Tetragonal Zr8Cr from first principles

This crystal was derived from Nb8Cr (I4/mmm; itself a constructed crystal) by replacing Nb by Zr.

The geometry is from r2SCAN (our DFT code, 500 eV cutoff) under symmetry constraints. Values from the hybrid HSE06 (our DFT code), PBEsol (our DFT code) and the machine-learned potential PET-OMat-S follow a separate relaxation.

Computing times, on virtual CPUs of a shared AMD EPYC server
Method | k-points | One run
r2SCAN (our DFT code) | 9×9×9 | 2.1 min on 1 CPU
r2SCAN (VASP) | 9×9×9 | not given
PBEsol (our DFT code) | 9×9×9 | 66 s on 1 CPU
mBEEF (VASP) | 9×9×9 | not given
r2SCAN+rVV10 (our DFT code) | 9×9×9 | 82 s on 1 CPU
HSE06 (our DFT code) | 9×9×9 | 51 s on 16 CPUs
PET-OMat-S | n/a | under 1 s on 1 CPU
PBEsol+DMFT (w2dynamics) | 12×12×12 | not given
One run is the wall time to compute the 9-atom cell from scratch, at fixed geometry with those k-points, plus any analysis of its bands, orbitals and charges, which differs between methods. DMFT's k-points and times are for primitive cells, which can have fewer atoms, and one run covers its bands and all the iterations of its loop.

A machine-learned potential finds that this structure, once disturbed, distorts and gains at least 9 meV per atom. The properties listed below are for a state with no moment on Cr. HSE06 tends to make a metal's bands too wide and its moments too large, so a GGA is often nearer to measurement. The density of states is a broadened average over interpolated bands, and can be 20% or more from the value at the Fermi level itself.

The crystal is tetragonal (I4/mmm). Its primitive cell in extended XYZ format, in Å:
9
Lattice="0 0 -3.3161 5.4371 -5.4371 -1.658 -5.4371 -5.4371 1.658" pbc="T T T"
Cr 0 0 0
Zr -1.613 -1.613 -1.658
Zr -3.824 -3.824 0
Zr 1.613 -1.613 -1.658
Zr 3.824 -3.824 -3.316
Zr -1.822 -5.437 -1.658
Zr 1.822 -5.437 -1.658
Zr 0 -7.259 0
Zr 0 -3.615 0

Property | Method and value
Formation energy (eV/atom) | r2SCAN gives 0.190, HSE06 gives 0.309, PBEsol gives 0.120, PET-OMat-S gives 0.128
Volume per atom (Å³) | r2SCAN gives 21.78, HSE06 gives 21.99, PBEsol gives 20.77, PET-OMat-S gives 21.69
Density of states at E_F (states/eV per atom) | r2SCAN gives 1.45, HSE06 gives 1.07, PBEsol gives 1.48

It has no band gap in r2SCAN, and the states at the Fermi level are mainly Zr d. It has none in HSE06 either. Dynamical mean-field theory (PBEsol+DMFT in w2dynamics; U = 4.5 eV and J = 0.7 eV on Cr d) describes the paramagnet at 600 K. Such results depend on U and J. The paramagnet is a metal whose quasiparticles are damped, so its mass enhancement is rough. It has a mass enhancement of 1.2 and unscreened d moments of up to 1.1 μB.

At 0 K, PET-OMat-S finds it unstable, with imaginary vibration at the zone centre (down to 36i cm⁻¹). In r2SCAN it is unstable against its elements.